Relaxed structures: amorphous Al0.5Sc0.5O0.91N0.39 on GaN

The learned potential PET-MAD made the insulator by melting and quenching. DFT then relaxed each cell, the stacks only partly.

A periodic stack with two interfaces, and hydrogen caps where the channel is cut (Al28Ga120H18N144O57Sc28), relaxed in r2SCAN:
395
Lattice="9.5674 5.5237 0 -9.5674 5.5237 0 0 0 46.2937" pbc="T T T"
Ga 3.25 5.513 0.026
Ga 6.424 5.551 0.011
Ga -6.371 5.544 0.055
Ga 1.647 8.293 0.063
Ga 4.862 8.223 0.172
N 0.064 1.829 0.628
N -1.572 4.645 0.638
N 1.624 4.588 0.578
N 4.845 4.596 0.62
N -3.123 7.314 0.587
N -6.297 7.389 0.623
N 0.043 7.367 0.618
N -1.567 10.11 0.588
N -3.069 1.843 0.682
N -4.846 4.549 0.736
N -7.953 4.61 0.673
N 3.209 7.329 0.692
Ga -3.177 7.359 2.545
Ga -3.164 1.838 2.619
Ga 0.006 1.839 2.581
Ga -7.97 4.607 2.61
Ga -4.793 4.603 2.642
Ga -1.595 4.613 2.582
Ga 1.594 4.602 2.572
Ga 4.795 4.595 2.58
Ga -6.362 7.373 2.582
Ga -0.003 7.366 2.575
Ga 3.185 7.36 2.625
Ga -1.59 10.119 2.563
N 0 0 3.237
N -4.784 2.762 3.237
N -1.595 2.762 3.237
N 1.595 2.762 3.237
N 4.784 2.762 3.237
N -6.378 5.524 3.237
N -3.189 5.524 3.237
N 0 5.524 3.237
N 3.189 5.524 3.237
N 6.378 5.524 3.237
N -1.595 8.286 3.237
N 1.595 8.286 3.237
Ga 0 0 5.194
Ga -4.784 2.762 5.194
Ga -1.595 2.762 5.194
Ga 1.595 2.762 5.194
Ga 4.784 2.762 5.194
Ga -6.378 5.524 5.194
Ga -3.189 5.524 5.194
Ga 0 5.524 5.194
Ga 3.189 5.524 5.194
Ga 6.378 5.524 5.194
Ga -1.595 8.286 5.194
Ga 1.595 8.286 5.194
N -3.189 1.841 5.835
N 0 1.841 5.835
N 3.189 1.841 5.835
N -7.973 4.603 5.835
N -4.784 4.603 5.835
N -1.595 4.603 5.835
N 1.595 4.603 5.835
N 4.784 4.603 5.835
N 7.973 4.603 5.835
N -3.189 7.365 5.835
N 0 7.365 5.835
N 3.189 7.365 5.835
Ga -3.189 1.841 7.792
Ga 0 1.841 7.792
Ga 3.189 1.841 7.792
Ga -7.973 4.603 7.792
Ga -4.784 4.603 7.792
Ga -1.595 4.603 7.792
Ga 1.595 4.603 7.792
Ga 4.784 4.603 7.792
Ga 7.973 4.603 7.792
Ga -3.189 7.365 7.792
Ga 0 7.365 7.792
Ga 3.189 7.365 7.792
N 0 0 8.432
N -4.784 2.762 8.432
N -1.595 2.762 8.432
N 1.595 2.762 8.432
N 4.784 2.762 8.432
N -6.378 5.524 8.432
N -3.189 5.524 8.432
N 0 5.524 8.432
N 3.189 5.524 8.432
N 6.378 5.524 8.432
N -1.595 8.286 8.432
N 1.595 8.286 8.432
Ga 0 0 10.389
Ga -4.784 2.762 10.389
Ga -1.595 2.762 10.389
Ga 1.595 2.762 10.389
Ga 4.784 2.762 10.389
Ga -6.378 5.524 10.389
Ga -3.189 5.524 10.389
Ga 0 5.524 10.389
Ga 3.189 5.524 10.389
Ga 6.378 5.524 10.389
Ga -1.595 8.286 10.389
Ga 1.595 8.286 10.389
N -3.189 1.841 11.029
N 0 1.841 11.029
N 3.189 1.841 11.029
N -7.973 4.603 11.029
N -4.784 4.603 11.029
N -1.595 4.603 11.029
N 1.595 4.603 11.029
N 4.784 4.603 11.029
N 7.973 4.603 11.029
N -3.189 7.365 11.029
N 0 7.365 11.029
N 3.189 7.365 11.029
H -3.189 1.841 12.049
H 0 1.841 12.049
H 3.189 1.841 12.049
H -7.973 4.603 12.049
H -1.595 4.603 12.049
H 4.784 4.603 12.049
H -3.189 7.365 12.049
H 0 7.365 12.049
H 3.189 7.365 12.049
H -3.189 1.841 16.009
H 0 1.841 16.009
H 3.189 1.841 16.009
H -7.973 4.603 16.009
H -1.595 4.603 16.009
H 4.784 4.603 16.009
H -3.189 7.365 16.009
H 0 7.365 16.009
H 3.189 7.365 16.009
N -3.189 1.841 17.029
N 0 1.841 17.029
N 3.189 1.841 17.029
N -7.973 4.603 17.029
N -4.784 4.603 17.029
N -1.595 4.603 17.029
N 1.595 4.603 17.029
N 4.784 4.603 17.029
N 7.973 4.603 17.029
N -3.189 7.365 17.029
N 0 7.365 17.029
N 3.189 7.365 17.029
Ga 0 0 17.669
Ga -4.784 2.762 17.669
Ga -1.595 2.762 17.669
Ga 1.595 2.762 17.669
Ga 4.784 2.762 17.669
Ga -6.378 5.524 17.669
Ga -3.189 5.524 17.669
Ga 0 5.524 17.669
Ga 3.189 5.524 17.669
Ga 6.378 5.524 17.669
Ga -1.595 8.286 17.669
Ga 1.595 8.286 17.669
N 0 0 19.626
N -4.784 2.762 19.626
N -1.595 2.762 19.626
N 1.595 2.762 19.626
N 4.784 2.762 19.626
N -6.378 5.524 19.626
N -3.189 5.524 19.626
N 0 5.524 19.626
N 3.189 5.524 19.626
N 6.378 5.524 19.626
N -1.595 8.286 19.626
N 1.595 8.286 19.626
Ga -3.189 1.841 20.266
Ga 0 1.841 20.266
Ga 3.189 1.841 20.266
Ga -7.973 4.603 20.266
Ga -4.784 4.603 20.266
Ga -1.595 4.603 20.266
Ga 1.595 4.603 20.266
Ga 4.784 4.603 20.266
Ga 7.973 4.603 20.266
Ga -3.189 7.365 20.266
Ga 0 7.365 20.266
Ga 3.189 7.365 20.266
N -3.189 1.841 22.223
N 0 1.841 22.223
N 3.189 1.841 22.223
N -7.973 4.603 22.223
N -4.784 4.603 22.223
N -1.595 4.603 22.223
N 1.595 4.603 22.223
N 4.784 4.603 22.223
N 7.973 4.603 22.223
N -3.189 7.365 22.223
N 0 7.365 22.223
N 3.189 7.365 22.223
Ga 0 0 22.863
Ga -4.784 2.762 22.863
Ga -1.595 2.762 22.863
Ga 1.595 2.762 22.863
Ga 4.784 2.762 22.863
Ga -6.378 5.524 22.863
Ga -3.189 5.524 22.863
Ga 0 5.524 22.863
Ga 3.189 5.524 22.863
Ga 6.378 5.524 22.863
Ga -1.595 8.286 22.863
Ga 1.595 8.286 22.863
N 0 0 24.82
N -4.784 2.762 24.82
N -1.595 2.762 24.82
N 1.595 2.762 24.82
N 4.784 2.762 24.82
N -6.378 5.524 24.82
N -3.189 5.524 24.82
N 0 5.524 24.82
N 3.189 5.524 24.82
N 6.378 5.524 24.82
N -1.595 8.286 24.82
N 1.595 8.286 24.82
Ga -3.193 1.849 25.446
Ga 3.179 1.845 25.445
Ga -4.78 4.61 25.45
Ga 4.782 4.609 25.427
Ga -0.006 1.838 25.472
Ga -1.594 4.613 25.501
Ga 1.59 4.602 25.51
Ga 7.971 4.601 25.452
Ga -3.192 7.358 25.483
Ga -0.009 7.358 25.496
Ga 3.181 7.376 25.478
Ga 1.586 10.122 25.463
N 4.759 4.624 27.336
N -0.046 1.832 27.426
N 3.132 1.848 27.394
N -3.23 1.885 27.372
N 7.932 4.595 27.386
N -4.813 4.653 27.372
N 3.131 7.412 27.438
N 1.55 10.13 27.41
N -1.606 4.626 27.462
N 1.589 4.591 27.511
N -3.238 7.359 27.455
N -0.067 7.356 27.468
Ga -1.638 2.773 28.011
Ga 4.71 2.786 27.976
Ga -6.415 5.531 27.957
Ga 3.213 5.561 28.024
Ga 6.346 5.562 27.986
Ga -1.668 8.305 28.047
Ga 1.548 2.717 28.097
Ga -4.817 2.837 28.056
Ga 9.502 5.501 28.096
Ga 1.52 8.313 28.09
Ga -3.235 5.513 28.166
Ga -0.015 5.514 28.227
O 4.625 3.045 29.798
O -1.628 2.733 29.931
N -4.721 2.975 29.939
O -6.48 5.536 29.864
N 6.268 5.603 29.864
O 3.481 5.769 29.873
O 1.116 8.298 29.945
O 1.487 2.386 29.988
O -1.914 8.482 30.047
N -0.056 10.909 29.986
N -3.357 5.344 30.065
N 0.052 5.501 30.157
Al 6.032 3.873 30.484
Al 4.917 6.739 30.516
Al -5.101 4.707 30.613
Al -8.024 6.131 30.613
Al -2.96 3.582 30.875
Al 1.13 6.808 30.929
Al -0.312 9.214 30.863
Sc 7.863 6.376 30.965
Sc -1.777 6.255 31.069
Sc 0.057 3.5 31.17
Sc 3.337 4.13 31.161
O 5.95 7.457 31.943
O 2.384 6.295 32.022
O -0.093 7.683 32.023
N 5.149 4.187 32.11
N -1.82 4.428 32.272
N -7.977 5.56 32.347
O -1.273 10.152 32.289
O 1.775 3.591 32.377
N -0.733 1.917 32.499
N -4.819 4.551 32.482
O -2.496 7.292 32.816
Al -0.044 0.313 33.092
Al -4.468 2.855 33.221
Sc -2.982 9.177 33.352
Sc -6.368 5.664 33.465
Al -1.379 3.186 33.641
Sc -3.092 5.536 33.718
Al 2.461 6.583 33.689
Al -0.628 7.528 33.781
Al 1.724 3.395 34.092
O 4.063 7.204 34.127
O -3.22 3.305 34.536
O -1.121 5.966 34.548
O 1.143 7.463 34.455
O 2.333 5.044 34.707
O -0.401 0.317 34.813
O 2.296 1.863 34.796
O 0.053 3.415 34.826
O -4.507 6.612 34.844
O -1.338 8.733 34.928
O -6.434 4.398 34.993
O 5.651 4.013 35.276
Sc 4.28 5.535 35.672
Sc 0.317 5.61 35.787
Sc 0.628 1.49 36.015
Sc 7.504 5.41 35.953
Al -3.969 7.868 36.046
Sc 1.853 8.672 36.149
Al -4.348 2.903 36.159
Sc -5.86 5.808 36.314
O 5.809 6.704 36.312
O 3.571 7.742 36.845
Al -1.196 8.279 36.787
O -2.587 7.159 36.884
O -7.932 5.297 36.964
N -4.36 4.518 37.14
N 0.446 7.418 37.088
O -1.101 1.485 37.229
O -5.313 7.682 37.166
O 3.506 4.909 37.38
O -0.517 4.814 37.458
N -1.701 9.857 37.534
O 1.643 2.273 37.879
Al 3.212 3.271 38.054
Sc -2.477 5.419 38.113
Al 7.904 5.8 38.608
Al -8.118 6.03 38.615
Sc 4.165 6.68 38.591
Sc -0.352 3.014 38.679
Al -5.08 4.621 38.833
Sc 0.473 6.199 38.835
O -2.134 3.571 39.314
O 6.128 5.873 39.292
N -6.634 5.402 39.489
O -1.309 6.603 39.544
N -0.125 0.679 39.585
O 0.84 4.29 39.627
O -5.109 3.017 39.654
O 2.528 6.306 39.684
N -3.857 5.674 39.82
N 3.736 3.487 39.854
Sc 5.589 4.329 40.496
Al 2.329 4.64 40.473
Sc -5.544 6.932 40.484
Sc -3.444 3.653 40.781
Al -2.514 6.531 40.821
Sc 2.85 9.299 41.04
Al -0.008 0.153 41.328
O -3.375 8.045 41.394
O -5.189 4.587 42.045
O 7.989 5.109 42.043
N 1.925 4.637 42.245
N 1.377 10.237 42.187
O 4.989 4.978 42.303
O -6.315 7.177 42.344
O 0.258 1.666 42.387
O -2.907 2.639 42.424
N -2.122 5.605 42.408
O 0.369 7.562 42.394
O 3.55 7.522 42.503
Sc 0.416 3.603 43.247
Sc 1.909 6.49 43.169
Sc 3.459 3.598 43.256
Al -0.918 6.727 43.33
Sc -2.886 9.328 43.292
Sc -1.607 1.245 43.378
Al -7.822 6.316 43.351
Sc -4.527 6.369 43.383
Al -2.543 4.079 43.536
Al 4.763 6.387 43.532
Al 0.41 9.179 43.49
Sc -5.766 3.697 43.82
N -1.268 8.355 44.235
O 0.171 5.642 44.343
N -4.438 8.264 44.279
O 1.814 2.631 44.375
N -1.256 3.05 44.406
O -9.375 5.471 44.409
O 3.407 5.48 44.432
O -6.472 5.607 44.446
O 6.42 5.665 44.364
N -3.817 4.886 44.546
O 1.814 8.441 44.489
O 4.846 7.776 44.672
Ga -1.54 8.265 46.149
Ga -4.67 8.274 46.172
Ga 1.66 2.728 46.283
Ga -1.498 2.821 46.262
Ga -3.26 5.431 46.27
Ga -9.524 5.51 46.281
Ga 0.024 5.536 46.263

A periodic stack with two interfaces, and hydrogen caps where the channel is cut (Al28Ga120H18N144O57Sc28), relaxed in r2SCAN:
395
Lattice="9.5674 5.5237 0 -9.5674 5.5237 0 0 0 46.6515" pbc="T T T"
Ga 4.732 2.777 0.035
Ga -0.032 5.546 0.028
Ga 1.555 2.73 0.08
Ga -6.381 5.51 0.106
Ga -1.608 8.299 0.099
N -1.627 4.632 0.611
N 1.541 4.597 0.636
N 4.755 4.606 0.627
N 7.946 4.623 0.626
N 6.35 7.345 0.64
N 3.18 7.351 0.592
N 1.553 10.134 0.605
N 3.164 1.832 0.689
N -0.065 1.864 0.671
N -4.761 4.613 0.678
N -3.219 7.396 0.651
N -0.005 7.383 0.652
Ga -0.016 1.845 2.598
Ga 3.188 1.841 2.623
Ga -4.773 4.597 2.603
Ga -1.6 4.602 2.575
Ga 1.591 4.607 2.589
Ga 4.782 4.61 2.576
Ga 7.965 4.615 2.584
Ga -3.197 7.364 2.606
Ga 0.007 7.368 2.605
Ga 3.195 7.362 2.551
Ga 6.373 7.363 2.573
Ga 1.583 10.125 2.58
N 0 0 3.237
N -4.784 2.762 3.237
N -1.595 2.762 3.237
N 1.595 2.762 3.237
N 4.784 2.762 3.237
N -6.378 5.524 3.237
N -3.189 5.524 3.237
N 0 5.524 3.237
N 3.189 5.524 3.237
N 6.378 5.524 3.237
N -1.595 8.286 3.237
N 1.595 8.286 3.237
Ga 0 0 5.194
Ga -4.784 2.762 5.194
Ga -1.595 2.762 5.194
Ga 1.595 2.762 5.194
Ga 4.784 2.762 5.194
Ga -6.378 5.524 5.194
Ga -3.189 5.524 5.194
Ga 0 5.524 5.194
Ga 3.189 5.524 5.194
Ga 6.378 5.524 5.194
Ga -1.595 8.286 5.194
Ga 1.595 8.286 5.194
N -3.189 1.841 5.835
N 0 1.841 5.835
N 3.189 1.841 5.835
N -7.973 4.603 5.835
N -4.784 4.603 5.835
N -1.595 4.603 5.835
N 1.595 4.603 5.835
N 4.784 4.603 5.835
N 7.973 4.603 5.835
N -3.189 7.365 5.835
N 0 7.365 5.835
N 3.189 7.365 5.835
Ga -3.189 1.841 7.791
Ga 0 1.841 7.791
Ga 3.189 1.841 7.791
Ga -7.973 4.603 7.791
Ga -4.784 4.603 7.791
Ga -1.595 4.603 7.791
Ga 1.595 4.603 7.791
Ga 4.784 4.603 7.791
Ga 7.973 4.603 7.791
Ga -3.189 7.365 7.791
Ga 0 7.365 7.791
Ga 3.189 7.365 7.791
N 0 0 8.432
N -4.784 2.762 8.432
N -1.595 2.762 8.432
N 1.595 2.762 8.432
N 4.784 2.762 8.432
N -6.378 5.524 8.432
N -3.189 5.524 8.432
N 0 5.524 8.432
N 3.189 5.524 8.432
N 6.378 5.524 8.432
N -1.595 8.286 8.432
N 1.595 8.286 8.432
Ga 0 0 10.389
Ga -4.784 2.762 10.389
Ga -1.595 2.762 10.389
Ga 1.595 2.762 10.389
Ga 4.784 2.762 10.389
Ga -6.378 5.524 10.389
Ga -3.189 5.524 10.389
Ga 0 5.524 10.389
Ga 3.189 5.524 10.389
Ga 6.378 5.524 10.389
Ga -1.595 8.286 10.389
Ga 1.595 8.286 10.389
N -3.189 1.841 11.029
N 0 1.841 11.029
N 3.189 1.841 11.029
N -7.973 4.603 11.029
N -4.784 4.603 11.029
N -1.595 4.603 11.029
N 1.595 4.603 11.029
N 4.784 4.603 11.029
N 7.973 4.603 11.029
N -3.189 7.365 11.029
N 0 7.365 11.029
N 3.189 7.365 11.029
H -3.189 1.841 12.049
H 0 1.841 12.049
H 3.189 1.841 12.049
H -7.973 4.603 12.049
H -1.595 4.603 12.049
H 4.784 4.603 12.049
H -3.189 7.365 12.049
H 0 7.365 12.049
H 3.189 7.365 12.049
H -3.189 1.841 16.009
H 0 1.841 16.009
H 3.189 1.841 16.009
H -7.973 4.603 16.009
H -1.595 4.603 16.009
H 4.784 4.603 16.009
H -3.189 7.365 16.009
H 0 7.365 16.009
H 3.189 7.365 16.009
N -3.189 1.841 17.029
N 0 1.841 17.029
N 3.189 1.841 17.029
N -7.973 4.603 17.029
N -4.784 4.603 17.029
N -1.595 4.603 17.029
N 1.595 4.603 17.029
N 4.784 4.603 17.029
N 7.973 4.603 17.029
N -3.189 7.365 17.029
N 0 7.365 17.029
N 3.189 7.365 17.029
Ga 0 0 17.669
Ga -4.784 2.762 17.669
Ga -1.595 2.762 17.669
Ga 1.595 2.762 17.669
Ga 4.784 2.762 17.669
Ga -6.378 5.524 17.669
Ga -3.189 5.524 17.669
Ga 0 5.524 17.669
Ga 3.189 5.524 17.669
Ga 6.378 5.524 17.669
Ga -1.595 8.286 17.669
Ga 1.595 8.286 17.669
N 0 0 19.626
N -4.784 2.762 19.626
N -1.595 2.762 19.626
N 1.595 2.762 19.626
N 4.784 2.762 19.626
N -6.378 5.524 19.626
N -3.189 5.524 19.626
N 0 5.524 19.626
N 3.189 5.524 19.626
N 6.378 5.524 19.626
N -1.595 8.286 19.626
N 1.595 8.286 19.626
Ga -3.189 1.841 20.266
Ga 0 1.841 20.266
Ga 3.189 1.841 20.266
Ga -7.973 4.603 20.266
Ga -4.784 4.603 20.266
Ga -1.595 4.603 20.266
Ga 1.595 4.603 20.266
Ga 4.784 4.603 20.266
Ga 7.973 4.603 20.266
Ga -3.189 7.365 20.266
Ga 0 7.365 20.266
Ga 3.189 7.365 20.266
N -3.189 1.841 22.223
N 0 1.841 22.223
N 3.189 1.841 22.223
N -7.973 4.603 22.223
N -4.784 4.603 22.223
N -1.595 4.603 22.223
N 1.595 4.603 22.223
N 4.784 4.603 22.223
N 7.973 4.603 22.223
N -3.189 7.365 22.223
N 0 7.365 22.223
N 3.189 7.365 22.223
Ga 0 0 22.863
Ga -4.784 2.762 22.863
Ga -1.595 2.762 22.863
Ga 1.595 2.762 22.863
Ga 4.784 2.762 22.863
Ga -6.378 5.524 22.863
Ga -3.189 5.524 22.863
Ga 0 5.524 22.863
Ga 3.189 5.524 22.863
Ga 6.378 5.524 22.863
Ga -1.595 8.286 22.863
Ga 1.595 8.286 22.863
N 0 0 24.82
N -4.784 2.762 24.82
N -1.595 2.762 24.82
N 1.595 2.762 24.82
N 4.784 2.762 24.82
N -6.378 5.524 24.82
N -3.189 5.524 24.82
N 0 5.524 24.82
N 3.189 5.524 24.82
N 6.378 5.524 24.82
N -1.595 8.286 24.82
N 1.595 8.286 24.82
Ga -4.781 4.602 25.423
Ga -3.172 1.84 25.48
Ga -0.009 1.839 25.48
Ga 3.193 1.846 25.458
Ga -1.588 4.591 25.461
Ga 1.593 4.606 25.456
Ga 4.793 4.607 25.465
Ga -3.175 7.374 25.466
Ga 0.002 7.373 25.479
Ga 3.185 7.371 25.454
Ga -1.59 10.118 25.503
Ga 1.586 10.115 25.476
N -3.124 1.829 27.429
N 0.009 1.845 27.424
N -4.761 4.61 27.351
N -1.567 4.589 27.411
N 1.609 4.606 27.426
N 4.816 4.603 27.439
N -6.351 7.377 27.432
N -3.146 7.374 27.416
N 0.027 7.361 27.42
N 3.216 7.358 27.381
N 1.606 10.089 27.424
N -1.575 10.091 27.464
Ga -6.365 5.498 27.942
Ga -3.172 5.522 27.937
Ga -4.74 2.762 27.997
Ga 1.591 2.755 28.012
Ga 0.007 5.538 28.013
Ga 3.216 5.532 27.99
Ga -4.725 8.284 28.04
Ga -9.544 5.524 28.119
Ga 6.423 5.521 28.072
Ga 1.627 8.235 28.142
Ga -1.554 2.764 28.193
Ga -1.54 8.245 28.2
O -6.299 5.514 29.821
O -3.118 5.468 29.818
N -4.756 2.771 29.853
O 1.651 2.847 29.901
O -0.074 5.498 29.929
O 3.207 5.584 29.891
O -4.643 8.271 29.925
N 0.055 0.059 29.983
O 6.426 5.519 29.992
N 1.717 8.058 30.048
N -1.528 2.936 30.119
N -1.457 8.104 30.105
Al -1.596 4.734 30.582
Al 3.404 7.333 30.598
Sc -6.294 7.391 30.841
Sc -4.74 4.571 30.851
Sc 1.603 4.647 30.94
Sc 1.631 10.086 30.864
Sc -3.194 1.895 30.95
Al 0.139 7.569 30.989
Sc -1.463 10.078 30.987
Sc 0.058 1.839 31.202
Sc 4.833 4.716 31.218
Sc -3.1 7.338 31.16
O 3.231 3.64 31.983
O -2.005 5.7 32.04
O -4.868 6.345 32.024
N 4.568 6.604 31.962
O -7.657 6.455 32.068
O -3.263 9.132 32.237
N 0.074 9.187 32.246
N -6.381 3.685 32.343
O 0.435 3.739 32.299
O 0.833 6.47 32.325
O -1.111 0.68 32.387
O -3.531 3.541 32.374
Al 4.585 8.133 32.986
Sc -6.306 5.59 33.373
Al 0.308 5.116 33.461
Sc 1.564 8.412 33.468
Al -2.779 5.096 33.575
Al -0.389 10.526 33.577
Sc 2.775 3.249 33.941
Sc -3.229 8.925 34.316
O 1.819 4.916 34.389
O -2.752 6.968 34.413
N -1.147 4.846 34.569
O 7.735 4.766 34.589
O 4.44 7.633 34.622
O -4.236 4.639 34.661
N 1.124 10.352 34.714
O 4.393 4.12 34.876
N -6.29 6.973 34.85
O 1.783 7.464 35.208
Sc 3.222 6.063 35.409
O -2.345 2.456 35.591
Al -4.052 2.978 35.742
Al -1.63 6.271 35.718
Al -7.873 6.369 35.706
Al -0.859 3.401 35.788
O 0.686 2.38 35.926
Sc -4.92 5.899 36.222
Sc 6.937 5.918 36.187
Sc 0.941 8.722 36.504
O 6.224 3.881 36.628
Al 4.443 3.719 36.731
O 5.181 6.832 36.819
N -0.686 7.429 36.849
O -2.989 6.081 36.922
O -6.892 5.7 37.078
O -4.379 3.954 37.244
N 3.014 4.808 37.189
N -0.75 4.422 37.365
O -4.982 7.676 37.65
O 7.977 5.99 37.694
Sc 1.192 3.796 37.84
Sc -2.617 7.867 37.931
O 2.612 7.871 38.015
Al -0.315 6.12 38.188
O 0.505 9.775 38.172
Sc -2.526 4.601 38.452
Al 2.676 6.094 38.494
Sc 4.846 7.851 38.475
Sc -6.477 6.655 38.752
Al -0.978 10.425 38.843
O 1.589 2.343 39.195
N 1.121 5.516 39.212
N -1.713 6.346 39.414
O -1.943 9.077 39.524
Sc 1.849 9.185 39.462
O 3.995 6.38 39.647
O -3.258 3.023 39.65
O -0.526 0.454 40.145
N -6.655 5.255 40.115
Al 0.387 2.002 40.405
Al -1.247 7.75 40.601
O 0.474 8.428 40.677
N -0.673 3.397 40.757
Sc 0.066 5.226 41.136
Al -2.345 2.873 41.182
Sc 3.564 5.915 41.51
Al 8.879 5.691 41.844
Al -6.956 5.628 41.857
O 0.934 1.094 42.026
O -1.883 1.367 42.346
N -1.02 6.882 42.262
O 4.045 4.189 42.391
O 1.763 6.446 42.372
O -3.264 3.524 42.487
O 2.467 9.565 42.629
O 4.912 6.567 42.71
O -5.875 6.738 42.714
Sc 0.724 8.255 42.696
O -0.919 9.74 42.656
O 1.023 3.997 42.92
Sc 2.864 3.019 43.562
Al 6.307 7.213 43.684
Sc -0.135 2.31 43.756
Al 4.671 5.136 43.826
Al 1.447 5.471 43.862
Al -1.567 6.699 43.99
Al -3.183 4.04 44.139
Al -4.908 6.441 44.176
Al 3.242 9.168 44.189
Al -1.619 10.058 44.266
N 6.329 5.422 44.621
N -3.167 5.821 44.601
N -1.858 2.85 44.695
N -4.649 2.951 44.681
N 3.041 5.104 44.714
O 1.764 8.315 44.748
O 9.187 5.695 44.8
O -0.067 5.876 44.777
O -5.053 8.07 44.839
O -1.561 8.34 44.843
O 1.468 2.396 44.923
O -6.102 5.312 44.913
Ga -0.03 0.061 46.626
Ga -4.768 2.766 46.577
Ga -1.657 2.763 46.583
Ga 3.144 5.486 46.564
Ga 6.332 5.532 46.58
Ga -3.21 5.578 46.634
Ga 1.582 8.274 46.607
